Relaxed structures from a DFT study of Zn on Ge's site at the 30° Shockley partial in Ge (Fd-3m)

They can include metastable forms and reference structures, such as a clean host or a free molecule. Learned potentials proposed many of the starting structures, and made any amorphous part.

The defect in the dipole's cell (Ge575Zn, charge -2), relaxed in r2SCAN:
576
Lattice="21.4749 -19.7064 0.976 20.3655 19.7064 -0.8394 0 0 16.0607" pbc="T T T"
Ge 12.512 9.427 -0.341
Ge 28.772 10.25 -0.278
Ge 17.225 6.144 -0.165
Ge 26.498 6.957 -0.186
Ge 19.523 9.419 -0.151
Ge 26.472 9.408 -0.197
Ge 14.853 10.242 -0.22
Ge 14.869 12.712 -0.199
Ge 21.946 2.859 -0.052
Ge 17.281 3.686 -0.095
Ge 24.25 3.682 -0.077
Ge 24.191 6.137 -0.135
Ge 19.547 6.96 -0.135
Ge 21.844 10.235 -0.146
Ge 21.847 12.694 -0.117
Ge 17.208 13.532 -0.131
Ge 24.164 13.513 -0.143
Ge 17.259 15.998 -0.053
Ge 24.2 15.971 -0.077
Ge 19.605 16.814 -0.026
Ge 19.747 -0.418 0.087
Ge 15.199 0.404 0.072
Ge 22.046 0.403 0.065
Ge 12.934 -0.431 0.153
Ge 12.969 -2.902 0.286
Ge 26.897 -2.865 0.267
Ge 29.321 -6.966 0.422
Ge 10.746 -6.305 0.46
Ge 31.642 -6.099 0.521
Ge 10.74 -3.898 0.459
Ge 31.69 -3.618 0.456
Ge 8.409 -7.025 0.585
Ge 6.138 -2.896 0.702
Ge 34.013 -2.753 0.79
Ge 6.202 -0.41 0.878
Ge 3.946 0.426 0.976
Ge 41.276 -0.419 1.111
Ge 38.985 0.406 1.172
Ge 4.23 2.885 1.202
Zn 34.227 -0.398 1.325
Ge 6.599 3.687 1.282
Ge 6.646 6.154 1.367
Ge 34.568 3.733 1.497
Ge 34.581 6.174 1.54
Ge 8.995 6.941 1.579
Ge 11.345 10.278 1.637
Ge 32.258 2.938 1.748
Ge 13.712 6.138 1.744
Ge 29.965 7.004 1.677
Ge 29.944 9.443 1.697
Ge 9.599 -0.654 1.794
Ge 11.434 2.81 1.753
Ge 13.755 3.672 1.831
Ge 27.672 6.148 1.809
Ge 16.042 6.96 1.826
Ge 16.027 9.424 1.802
Ge 25.314 10.225 1.82
Ge 25.311 12.675 1.844
Ge 18.461 2.861 1.938
Ge 25.425 2.862 1.931
Ge 20.774 3.68 1.943
Ge 27.721 3.693 1.867
Ge 20.714 6.137 1.882
Ge 23.028 6.954 1.873
Ge 23.002 9.409 1.858
Ge 18.355 10.243 1.851
Ge 18.365 12.707 1.879
Ge 20.695 13.521 1.899
Ge 25.559 0.405 2.024
Ge 20.744 15.981 1.971
Ge 23.069 16.807 1.955
Ge 16.287 -0.421 2.134
Ge 23.257 -0.417 2.062
Ge 30.088 -0.359 2.057
Ge 11.748 0.383 2.133
Ge 18.587 0.406 2.092
Ge 18.755 -16.823 2.192
Ge 21.076 -15.991 2.172
Ge 21.136 -13.531 2.247
Ge 21.071 -3.691 2.208
Ge 16.421 -2.877 2.224
Ge 23.383 -2.873 2.212
Ge 16.518 -12.696 2.306
Ge 23.461 -12.711 2.263
Ge 16.523 -10.246 2.333
Ge 23.48 -10.248 2.295
Ge 18.834 -9.422 2.292
Ge 25.808 -9.433 2.341
Ge 18.813 -6.968 2.279
Ge 25.8 -6.968 2.322
Ge 14.172 -6.168 2.346
Ge 21.126 -6.148 2.267
Ge 14.128 -3.713 2.291
Ge 28.099 -3.676 2.317
Ge 28.127 -6.144 2.399
Ge 9.58 -3.011 2.433
Ge 30.411 -2.801 2.372
Ge 32.28 0.569 2.373
Ge 30.493 -10.279 2.508
Ge 11.897 -9.464 2.458
Ge 11.881 -7.026 2.48
Ge 32.843 -6.942 2.56
Ge 7.254 -6.219 2.612
Ge 7.275 -3.78 2.655
Ge 35.188 -6.135 2.771
Ge 35.196 -3.664 2.783
Ge 7.578 0.374 2.802
Ge 37.572 -2.866 2.932
Ge 2.828 -0.426 2.976
Ge 0.543 0.414 3.036
Ge 37.852 -0.403 3.189
Ge 35.585 0.419 3.188
Ge 7.8 2.823 3.27
Ge 35.708 2.873 3.468
Ge 10.176 6.081 3.622
Ge 33.431 7.004 3.564
Ge 10.171 3.584 3.686
Ge 31.11 3.884 3.695
Ge 31.092 6.288 3.702
Ge 12.511 6.941 3.724
Ge 12.515 9.426 3.674
Ge 28.79 10.233 3.735
Ge 26.509 6.964 3.824
Ge 26.479 9.415 3.816
Ge 14.852 10.245 3.797
Ge 14.866 12.718 3.811
Ge 14.951 2.854 3.883
Ge 28.881 2.884 3.875
Ge 17.274 3.678 3.923
Ge 24.258 3.68 3.935
Ge 17.218 6.138 3.851
Ge 24.202 6.137 3.878
Ge 19.541 6.957 3.88
Ge 19.522 9.418 3.86
Ge 21.844 10.235 3.868
Ge 21.855 12.696 3.894
Ge 17.205 13.531 3.89
Ge 24.176 13.513 3.868
Ge 24.222 15.973 3.931
Ge 28.883 0.412 4.023
Ge 21.954 2.861 3.961
Ge 17.248 15.996 3.956
Ge 19.594 16.811 3.994
Ge 19.797 -0.416 4.088
Ge 26.625 -0.415 4.099
Ge 15.074 0.401 4.121
Ge 22.095 0.405 4.067
Ge 22.215 -16.819 4.171
Ge 17.63 -15.974 4.227
Ge 24.555 -15.989 4.195
Ge 17.595 -3.697 4.232
Ge 24.563 -3.696 4.245
Ge 19.898 -2.871 4.204
Ge 12.767 -0.457 4.231
Ge 17.673 -13.523 4.293
Ge 24.618 -13.527 4.274
Ge 19.985 -12.7 4.264
Ge 26.958 -12.714 4.34
Ge 19.994 -10.243 4.296
Ge 15.366 -9.425 4.35
Ge 22.312 -9.426 4.299
Ge 15.345 -6.975 4.342
Ge 22.293 -6.968 4.285
Ge 17.65 -6.151 4.287
Ge 24.613 -6.155 4.312
Ge 12.97 -2.905 4.308
Ge 26.877 -2.864 4.281
Ge 13.068 -10.271 4.433
Ge 26.987 -10.243 4.364
Ge 29.339 -6.942 4.433
Ge 29.326 -9.427 4.485
Ge 10.699 -6.176 4.484
Ge 31.675 -6.075 4.526
Ge 10.682 -3.712 4.491
Ge 31.691 -3.577 4.452
Ge 8.406 -7.026 4.601
Ge 6.182 -2.926 4.707
Ge 34.085 -2.818 4.827
Ge 6.401 -0.459 4.823
Ge 4.1 0.406 4.939
Ge 32.3 0.642 4.915
Ge 34.467 -0.382 5.218
Ge 41.234 -0.424 5.176
Ge 38.951 0.411 5.238
Ge 4.254 2.877 5.205
Ge 6.615 3.679 5.276
Ge 6.658 6.15 5.371
Ge 34.587 3.784 5.477
Ge 32.293 2.987 5.609
Ge 34.587 6.214 5.554
Ge 9.003 6.942 5.587
Ge 11.347 10.281 5.65
Ge 29.953 7.019 5.745
Ge 29.941 9.454 5.744
Ge 11.404 2.792 5.782
Ge 13.702 6.124 5.764
Ge 27.662 6.155 5.833
Ge 16.035 6.949 5.842
Ge 16.026 9.415 5.813
Ge 25.313 10.222 5.835
Ge 30.269 -0.355 5.942
Ge 18.466 2.861 5.949
Ge 13.738 3.653 5.851
Ge 27.71 3.701 5.873
Ge 20.717 6.137 5.894
Ge 23.03 6.953 5.883
Ge 23.001 9.407 5.871
Ge 18.356 10.236 5.864
Ge 18.374 12.7 5.888
Ge 25.306 12.671 5.865
Ge 20.703 13.518 5.91
Ge 25.416 2.866 5.956
Ge 20.776 3.68 5.956
Ge 20.755 15.978 5.977
Ge 23.083 16.807 5.96
Ge 16.326 -0.422 6.098
Ge 23.215 -0.419 6.118
Ge 18.616 0.407 6.073
Ge 25.501 0.409 6.097
Ge 18.752 -16.82 6.214
Ge 21.076 -15.986 6.196
Ge 21.066 -3.692 6.227
Ge 16.426 -2.878 6.231
Ge 23.376 -2.874 6.231
Ge 21.132 -13.527 6.265
Ge 16.529 -12.685 6.315
Ge 23.458 -12.703 6.282
Ge 16.525 -10.237 6.348
Ge 23.481 -10.241 6.31
Ge 18.836 -9.419 6.309
Ge 18.81 -6.966 6.299
Ge 25.808 -6.959 6.335
Ge 21.122 -6.148 6.286
Ge 14.134 -3.716 6.312
Ge 28.107 -3.658 6.326
Ge 11.575 0.356 6.256
Ge 11.897 -9.467 6.444
Ge 25.812 -9.425 6.359
Ge 11.885 -7.03 6.443
Ge 14.177 -6.17 6.354
Ge 28.14 -6.13 6.41
Ge 30.439 -2.795 6.387
Ge 30.496 -10.277 6.521
Ge 32.838 -6.937 6.579
Ge 7.247 -6.226 6.633
Ge 9.548 -3.001 6.582
Ge 7.253 -3.789 6.703
Ge 35.184 -6.144 6.789
Ge 35.213 -3.669 6.862
Ge 2.908 -0.425 6.936
Ge 7.394 0.412 6.926
Ge 37.579 -2.875 6.959
Ge 0.625 0.415 7.006
Ge 37.734 -0.404 7.229
Ge 9.53 -0.648 7.258
Ge 35.422 0.446 7.336
Ge 7.765 2.846 7.303
Ge 35.651 2.912 7.472
Ge 10.168 6.086 7.641
Ge 33.431 7.014 7.584
Ge 10.154 3.592 7.706
Ge 31.163 3.701 7.695
Ge 31.137 6.163 7.705
Ge 12.506 6.942 7.738
Ge 12.514 9.427 7.686
Ge 26.496 6.959 7.845
Ge 26.471 9.41 7.835
Ge 14.855 10.24 7.805
Ge 28.77 10.254 7.755
Ge 14.876 12.712 7.823
Ge 14.966 2.852 7.895
Ge 28.874 2.893 7.88
Ge 17.282 3.683 7.935
Ge 17.227 6.139 7.863
Ge 24.189 6.138 7.897
Ge 19.547 6.959 7.894
Ge 19.524 9.418 7.877
Ge 21.845 10.234 7.883
Ge 21.85 12.693 7.912
Ge 17.217 13.523 7.897
Ge 24.167 13.512 7.887
Ge 29.072 0.443 7.961
Ge 21.944 2.859 7.98
Ge 24.248 3.684 7.954
Ge 17.273 15.986 7.972
Ge 24.202 15.969 7.952
Ge 19.617 16.81 8.002
Ge 19.742 -0.418 8.121
Ge 26.764 -0.409 8.069
Ge 15.2 0.403 8.102
Ge 22.039 0.403 8.102
Ge 22.236 -16.818 8.178
Ge 17.612 -15.988 8.245
Ge 24.573 -15.989 8.199
Ge 17.585 -3.694 8.25
Ge 19.888 -2.873 8.222
Ge 12.936 -0.431 8.183
Ge 17.658 -13.528 8.311
Ge 24.627 -13.528 8.281
Ge 19.977 -12.706 8.282
Ge 26.967 -12.721 8.349
Ge 19.993 -10.247 8.312
Ge 22.313 -9.426 8.315
Ge 22.299 -6.966 8.299
Ge 17.638 -6.15 8.305
Ge 24.622 -6.148 8.326
Ge 24.57 -3.687 8.258
Ge 12.969 -2.902 8.316
Ge 26.892 -2.863 8.295
Ge 26.989 -10.249 8.377
Ge 15.359 -9.43 8.367
Ge 15.332 -6.98 8.361
Ge 13.048 -10.247 8.452
Ge 29.326 -9.429 8.499
Ge 29.332 -6.944 8.451
Ge 10.746 -6.304 8.491
Ge 31.667 -6.084 8.55
Ge 10.74 -3.898 8.489
Ge 31.668 -3.586 8.485
Ge 8.408 -7.022 8.618
Ge 6.14 -2.897 8.732
Ge 34.044 -2.828 8.885
Ge 6.209 -0.411 8.909
Ge 3.955 0.427 9.006
Ge 41.297 -0.423 9.135
Ge 39.011 0.412 9.192
Ge 4.234 2.887 9.233
Ge 6.603 3.688 9.311
Ge 34.266 -0.379 9.36
Ge 6.649 6.155 9.397
Ge 34.568 3.764 9.529
Ge 34.581 6.202 9.572
Ge 8.998 6.942 9.608
Ge 29.96 7.008 9.711
Ge 29.942 9.447 9.731
Ge 11.348 10.274 9.666
Ge 9.602 -0.655 9.825
Ge 11.435 2.809 9.782
Ge 32.262 2.995 9.755
Ge 13.713 6.136 9.773
Ge 27.668 6.151 9.841
Ge 16.03 9.417 9.826
Ge 13.755 3.671 9.86
Ge 27.718 3.696 9.898
Ge 20.713 6.138 9.914
Ge 16.043 6.955 9.852
Ge 23.027 6.955 9.905
Ge 23.001 9.41 9.889
Ge 18.357 10.239 9.88
Ge 25.313 10.226 9.851
Ge 18.37 12.702 9.91
Ge 25.311 12.677 9.876
Ge 20.698 13.518 9.929
Ge 18.46 2.861 9.969
Ge 25.423 2.865 9.962
Ge 20.772 3.681 9.975
Ge 20.747 15.978 10.004
Ge 23.072 16.805 9.985
Ge 23.255 -0.417 10.096
Ge 30.096 -0.391 10.059
Ge 18.584 0.406 10.125
Ge 25.556 0.408 10.059
Ge 18.762 -16.82 10.222
Ge 21.085 -15.989 10.201
Ge 21.069 -3.691 10.239
Ge 23.381 -2.873 10.244
Ge 16.285 -0.421 10.166
Ge 11.75 0.382 10.163
Ge 21.136 -13.53 10.277
Ge 16.524 -12.692 10.337
Ge 23.463 -12.71 10.293
Ge 23.481 -10.247 10.325
Ge 18.834 -9.422 10.322
Ge 18.812 -6.967 10.309
Ge 21.125 -6.148 10.297
Ge 14.128 -3.712 10.322
Ge 28.09 -3.677 10.347
Ge 16.42 -2.877 10.255
Ge 16.523 -10.242 10.363
Ge 25.81 -9.432 10.372
Ge 25.801 -6.967 10.351
Ge 14.171 -6.166 10.377
Ge 28.13 -6.144 10.432
Ge 30.412 -2.82 10.427
Ge 32.252 0.637 10.398
Ge 30.494 -10.277 10.538
Ge 11.894 -9.46 10.49
Ge 11.879 -7.022 10.512
Ge 9.581 -3.011 10.464
Ge 32.843 -6.945 10.595
Ge 7.253 -6.217 10.645
Ge 7.275 -3.779 10.687
Ge 35.195 -6.161 10.799
Ge 7.581 0.373 10.834
Ge 35.232 -3.693 10.88
Ge 37.605 -2.892 10.968
Ge 2.836 -0.427 11.003
Ge 0.554 0.414 11.063
Ge 37.897 -0.431 11.195
Ge 35.633 0.389 11.281
Ge 7.801 2.822 11.301
Ge 35.696 2.876 11.484
Ge 33.432 7.008 11.602
Ge 10.172 3.583 11.715
Ge 31.113 3.874 11.739
Ge 10.176 6.079 11.652
Ge 31.095 6.282 11.729
Ge 12.514 9.422 11.705
Ge 12.511 6.939 11.752
Ge 26.477 9.416 11.848
Ge 14.855 10.232 11.819
Ge 28.789 10.235 11.769
Ge 14.872 12.698 11.843
Ge 14.95 2.854 11.914
Ge 28.879 2.885 11.905
Ge 17.217 6.14 11.882
Ge 24.201 6.138 11.909
Ge 19.54 6.958 11.911
Ge 26.508 6.965 11.857
Ge 19.521 9.418 11.893
Ge 21.843 10.236 11.899
Ge 21.854 12.696 11.927
Ge 17.208 13.522 11.92
Ge 24.175 13.514 11.9
Ge 21.953 2.862 11.992
Ge 17.273 3.679 11.954
Ge 24.257 3.681 11.967
Ge 17.253 15.984 12.011
Ge 24.221 15.974 11.964
Ge 19.597 16.807 12.026
Ge 19.795 -0.415 12.12
Ge 26.651 -0.414 12.119
Ge 22.093 0.406 12.099
Ge 28.923 0.413 12.05
Ge 22.219 -16.819 12.201
Ge 24.558 -15.989 12.224
Ge 19.897 -2.871 12.235
Ge 15.073 0.402 12.153
Ge 17.633 -15.988 12.259
Ge 17.668 -13.53 12.325
Ge 24.619 -13.527 12.304
Ge 19.983 -12.706 12.295
Ge 19.992 -10.247 12.326
Ge 22.311 -9.428 12.329
Ge 22.293 -6.969 12.314
Ge 17.65 -6.151 12.318
Ge 24.614 -6.155 12.343
Ge 17.594 -3.697 12.263
Ge 24.563 -3.696 12.275
Ge 12.97 -2.904 12.339
Ge 26.878 -2.865 12.317
Ge 12.766 -0.456 12.263
Ge 26.958 -12.715 12.37
Ge 26.987 -10.245 12.394
Ge 15.366 -9.425 12.381
Ge 15.344 -6.975 12.372
Ge 13.066 -10.268 12.464
Ge 29.326 -9.43 12.516
Ge 29.337 -6.946 12.467
Ge 10.698 -6.174 12.517
Ge 10.681 -3.711 12.522
Ge 31.696 -3.593 12.501
Ge 8.405 -7.024 12.634
Ge 31.676 -6.089 12.564
Ge 6.181 -2.925 12.739
Ge 34.091 -2.849 12.893
Ge 6.399 -0.458 12.855
Ge 4.097 0.405 12.971
Ge 32.35 0.615 12.966
Ge 41.233 -0.426 13.191
Ge 4.252 2.875 13.236
Ge 34.511 -0.421 13.287
Ge 38.952 0.407 13.273
Ge 6.613 3.677 13.306
Ge 6.655 6.147 13.401
Ge 34.601 3.765 13.527
Ge 32.304 2.972 13.647
Ge 34.59 6.201 13.582
Ge 9 6.937 13.617
Ge 11.342 10.272 13.681
Ge 11.403 2.792 13.813
Ge 13.701 6.126 13.795
Ge 29.959 7.009 13.778
Ge 16.024 9.418 13.846
Ge 29.943 9.446 13.772
Ge 13.737 3.654 13.882
Ge 27.714 3.699 13.909
Ge 20.716 6.138 13.925
Ge 27.665 6.153 13.862
Ge 16.034 6.952 13.872
Ge 23.029 6.953 13.915
Ge 23 9.408 13.902
Ge 18.355 10.237 13.897
Ge 25.312 10.222 13.867
Ge 18.37 12.7 13.926
Ge 25.305 12.672 13.896
Ge 20.699 13.52 13.942
Ge 30.291 -0.374 13.977
Ge 18.465 2.862 13.98
Ge 25.42 2.865 13.985
Ge 20.776 3.681 13.987
Ge 20.752 15.98 14.014
Ge 23.08 16.808 13.992
Ge 16.325 -0.422 14.13
Ge 23.228 -0.419 14.141
Ge 18.615 0.408 14.104
Ge 25.519 0.408 14.121
Ge 21.075 -15.988 14.224
Ge 18.752 -16.822 14.253
Ge 21.132 -13.528 14.297
Ge 16.529 -12.689 14.348
Ge 23.457 -12.705 14.311
Ge 23.481 -10.243 14.341
Ge 18.836 -9.421 14.34
Ge 18.811 -6.966 14.329
Ge 21.123 -6.148 14.316
Ge 14.134 -3.716 14.343
Ge 21.067 -3.692 14.257
Ge 16.425 -2.878 14.262
Ge 23.378 -2.874 14.262
Ge 11.573 0.356 14.287
Ge 16.525 -10.24 14.377
Ge 25.81 -9.427 14.389
Ge 25.807 -6.961 14.365
Ge 14.177 -6.17 14.385
Ge 28.137 -6.135 14.443
Ge 28.109 -3.662 14.357
Ge 30.446 -2.818 14.438
Ge 11.897 -9.468 14.477
Ge 11.885 -7.031 14.474
Ge 30.492 -10.284 14.553
Ge 32.833 -6.95 14.62
Ge 9.547 -3 14.614
Ge 7.245 -6.225 14.665
Ge 7.252 -3.788 14.734
Ge 35.186 -6.173 14.812
Ge 35.201 -3.719 14.93
Ge 37.559 -2.874 14.993
Ge 2.895 -0.424 14.965
Ge 0.607 0.412 15.039
Ge 7.391 0.412 14.957
Ge 37.719 -0.395 15.243
Ge 9.528 -0.648 15.289
Ge 7.763 2.846 15.335
Ge 35.415 0.399 15.447
Ge 35.677 2.868 15.499
Ge 33.437 7.003 15.617
Ge 10.153 3.592 15.737
Ge 31.178 3.682 15.75
Ge 10.166 6.086 15.672
Ge 31.146 6.146 15.734
Ge 12.505 6.943 15.77
Ge 14.965 2.853 15.926
Ge 28.881 2.888 15.91
Ge 29.087 0.44 16.003
Ge 26.777 -0.411 16.095
Ge 22.228 -16.821 16.21
Ge 24.566 -15.995 16.229
Ge 17.609 -15.977 16.278
Ge 17.666 -13.524 16.344
Ge 24.621 -13.534 16.312
Ge 19.98 -12.7 16.313
Ge 19.997 -10.243 16.342
Ge 22.315 -9.423 16.346
Ge 22.301 -6.964 16.329
Ge 17.639 -6.151 16.335
Ge 17.586 -3.695 16.28
Ge 24.574 -3.686 16.287
Ge 19.889 -2.873 16.252
Ge 26.96 -12.73 16.379
Ge 26.981 -10.26 16.407
Ge 15.36 -9.433 16.397
Ge 15.333 -6.982 16.39
Ge 24.623 -6.147 16.356
Ge 13.05 -10.255 16.48
Ge 29.314 -9.444 16.53
